Relaxed structures from a DFT study of one Cu atom on free-standing monolayer 1H-WS2 with two S vacancies, one in each face and as close as they can be

They can include metastable forms and reference structures, such as a clean host or a free molecule. Learned potentials proposed many of the starting structures, and made any amorphous part.

A slab (CuS52W27, net moment 1 μB), relaxed in r2SCAN+rVV10:
80
Lattice="14.2655 8.2362 0 -14.2655 8.2362 0 0 0 17" pbc="T T F"
S -4.747 2.742 6.743
S -1.559 2.697 6.735
S -6.348 5.496 6.743
S -3.17 5.484 6.741
S -0.004 5.471 6.749
S 3.155 5.455 6.748
S 6.345 5.487 6.747
S -7.963 8.242 6.748
S -4.762 8.246 6.745
S -1.587 8.238 6.743
S 1.585 8.228 6.743
S 4.759 8.226 6.745
S 7.956 8.239 6.745
S -6.341 10.988 6.748
S -3.152 11.008 6.745
S 0.001 10.992 6.744
S 3.163 10.986 6.741
S 6.34 10.979 6.742
S 4.737 13.734 6.748
S 1.557 13.775 6.735
S 1.522 2.64 6.76
S 4.729 2.731 6.753
S 9.546 5.512 6.754
S -11.216 8.234 6.759
S 11.197 8.256 6.754
S -1.516 13.808 6.755
W -1.461 0.924 8.311
W -0.018 3.629 8.316
W 3.138 3.62 8.314
W -6.34 3.662 8.303
W -3.162 3.65 8.304
W 6.331 3.656 8.309
W -7.94 6.409 8.307
W -4.756 6.408 8.303
W -1.588 6.401 8.305
W 1.58 6.392 8.307
W 4.749 6.39 8.306
W 7.942 6.41 8.307
W 11.152 6.44 8.312
W -12.848 9.051 8.333
W -9.561 9.144 8.314
W 3.17 9.15 8.303
W 6.353 9.146 8.304
W -6.357 9.155 8.306
W -3.168 9.166 8.304
W 0.001 9.152 8.304
W 9.548 9.157 8.306
W -4.744 11.91 8.307
W -1.561 11.929 8.307
W 1.58 11.91 8.304
W 4.749 11.897 8.305
W 3.135 14.643 8.316
W 0.073 14.749 8.312
S -4.75 2.746 9.863
S -1.573 2.706 9.885
S 1.53 2.661 9.879
S 4.736 2.735 9.87
S -6.345 5.494 9.865
S -3.172 5.485 9.866
S -0.006 5.48 9.869
S 3.158 5.464 9.869
S 6.344 5.489 9.866
S 9.541 5.509 9.864
S -11.194 8.231 9.88
S -7.954 8.24 9.869
S -4.76 8.245 9.863
S -1.587 8.239 9.865
S 1.585 8.231 9.865
S 4.759 8.228 9.862
S 7.952 8.241 9.866
S 11.191 8.264 9.868
S -6.34 10.987 9.867
S -3.153 11.004 9.867
S 0.003 10.987 9.864
S 3.164 10.983 9.866
S 6.341 10.979 9.864
S 4.744 13.727 9.87
S -1.513 13.799 9.868
S 1.557 13.758 9.886
Cu 14.209 8.206 10.265

A slab (CuS52W27, net moment 1 μB), relaxed in r2SCAN+rVV10:
80
Lattice="14.2655 8.2362 0 -14.2655 8.2362 0 0 0 17" pbc="T T F"
S -1.541 2.704 6.741
S 1.534 2.696 6.745
S -4.738 2.759 6.747
S 4.733 2.757 6.748
S -6.35 5.515 6.744
S -3.167 5.497 6.743
S -0.002 5.501 6.745
S 3.163 5.492 6.744
S 6.347 5.514 6.745
S -7.968 8.264 6.747
S -4.767 8.26 6.744
S -1.59 8.256 6.74
S 1.588 8.254 6.74
S 4.765 8.257 6.744
S 7.965 8.263 6.746
S -6.344 11.007 6.744
S -3.161 11.018 6.74
S -0.001 11.008 6.739
S 3.161 11.015 6.739
S 6.342 11.006 6.743
S -1.537 13.805 6.741
S 1.541 13.8 6.738
S -9.541 5.528 6.75
S 9.541 5.53 6.751
S -11.226 8.269 6.761
S 11.221 8.272 6.761
W -1.415 0.929 8.322
W 1.406 0.913 8.325
W -6.336 3.682 8.305
W -3.151 3.664 8.308
W -0.004 3.663 8.316
W 3.146 3.659 8.309
W 6.332 3.681 8.306
W -11.15 6.44 8.312
W -7.946 6.432 8.306
W -4.757 6.424 8.303
W -1.587 6.422 8.304
W 1.584 6.421 8.304
W 4.754 6.421 8.303
W 7.944 6.432 8.306
W 11.151 6.444 8.311
W -9.565 9.173 8.311
W -6.361 9.174 8.304
W -3.173 9.18 8.301
W -0.001 9.172 8.3
W 3.171 9.178 8.301
W 6.359 9.172 8.304
W 9.561 9.174 8.31
W -4.747 11.926 8.304
W -1.572 11.937 8.301
W 1.572 11.934 8.301
W 4.746 11.924 8.304
W 0.009 14.749 8.304
S -1.553 2.722 9.887
S 1.545 2.715 9.886
S -4.743 2.764 9.866
S 4.739 2.762 9.867
S -9.536 5.522 9.864
S -6.348 5.515 9.864
S -3.169 5.502 9.866
S -0.002 5.512 9.871
S 3.165 5.499 9.866
S 6.346 5.514 9.864
S 9.537 5.525 9.863
S -11.211 8.269 9.869
S -7.961 8.263 9.867
S -4.765 8.261 9.861
S -1.589 8.259 9.862
S 1.587 8.258 9.863
S 4.762 8.258 9.861
S 7.959 8.263 9.866
S 11.208 8.274 9.867
S -6.342 11.006 9.864
S -3.16 11.015 9.864
S -0.001 11.005 9.86
S 3.16 11.012 9.864
S 6.341 11.005 9.864
S -1.531 13.793 9.872
S 1.535 13.788 9.875
Cu -0.01 16.45 10.262
